Relaxed point defects in TiO2 (P42/mnm)

Each is one defect in a periodic cell, named by the atoms that it adds and removes. Nearby atoms may have rearranged, and its site needn't be the most stable one. Unless it was free, the lattice is the bulk crystal's, which may come from another functional.

One interstitial Mg atom (MgO52Ti26, charge +2), loosely relaxed in r2SCAN:
79
Lattice="9.1936 0 -2.9537 0 4.5968 -8.861 4.5968 9.1936 0" pbc="T T T"
Ti 6.901 6.988 -10.361
O 10.156 12.896 -10.385
O 8.241 5.491 -10.278
O 10.116 8.35 -10.314
O 8.269 10.04 -10.347
Ti 11.511 11.407 -10.301
Ti 4.946 4.549 -8.851
Mg 2.303 4.6 -8.854
Ti 9.32 4.573 -8.919
O 6.022 6.034 -8.852
O 10.605 6.018 -8.869
O 1.277 6.166 -8.854
O 3.223 7.793 -8.856
O 7.816 7.814 -8.859
Ti 4.597 9.183 -8.858
O 5.971 10.592 -8.852
O 7.916 12.22 -8.854
O 12.426 12.365 -8.871
Ti 9.224 9.186 -8.813
O 10.575 10.617 -8.833
O 0.984 3.8 -7.486
O 3.623 5.392 -7.487
O 8.3 5.505 -7.412
Ti 6.958 6.932 -7.363
Ti 2.265 7.045 -7.358
O 5.522 8.318 -7.377
O 10.12 8.303 -7.376
O 3.692 10.064 -7.367
O 12.915 10.077 -7.355
Ti 6.956 11.337 -7.366
Ti 11.616 11.452 -7.366
O 5.568 3.716 -7.318
O 8.283 10.028 -7.342
Ti 4.522 4.634 -5.961
Ti 9.12 4.614 -5.976
O 3.194 3.179 -5.915
O 7.807 3.2 -5.889
O 5.969 6.028 -5.919
O 10.571 6.018 -5.917
O 3.235 7.79 -5.893
O 7.819 7.774 -5.884
Ti 4.635 9.169 -5.887
O 5.978 10.604 -5.889
O 10.583 10.592 -5.911
Ti 9.275 9.16 -5.829
O 10.107 3.764 -4.456
O 12.822 10.076 -4.485
Ti 2.316 2.294 -4.426
Ti 6.766 2.339 -4.429
O 0.908 3.71 -4.427
O 5.473 3.715 -4.44
O 3.679 5.491 -4.437
O 8.267 5.492 -4.426
Ti 11.441 6.846 -4.443
Ti 2.327 6.902 -4.403
Ti 6.87 6.89 -4.446
O 5.519 8.3 -4.41
O 10.093 8.288 -4.386
O 8.29 10.083 -4.418
O 3.218 3.188 -2.957
O 7.818 3.176 -2.969
Ti 4.567 4.623 -2.96
Ti 9.165 4.63 -2.99
O 5.959 6.003 -2.953
Ti 13.45 9.247 -2.958
O 1.406 1.42 -2.928
O 5.968 1.425 -2.928
O 10.576 5.98 -2.94
O 3.231 7.765 -2.927
O 7.785 7.773 -2.93
O 12.373 7.758 -2.949
Ti 4.669 9.162 -2.898
Ti 9.08 9.212 -2.882
Ti 2.225 2.452 -1.492
O 5.508 3.724 -1.482
O 3.673 5.475 -1.469
Ti 6.922 6.762 -1.49
O 3.623 0.792 -1.357
O 5.576 8.399 -1.36
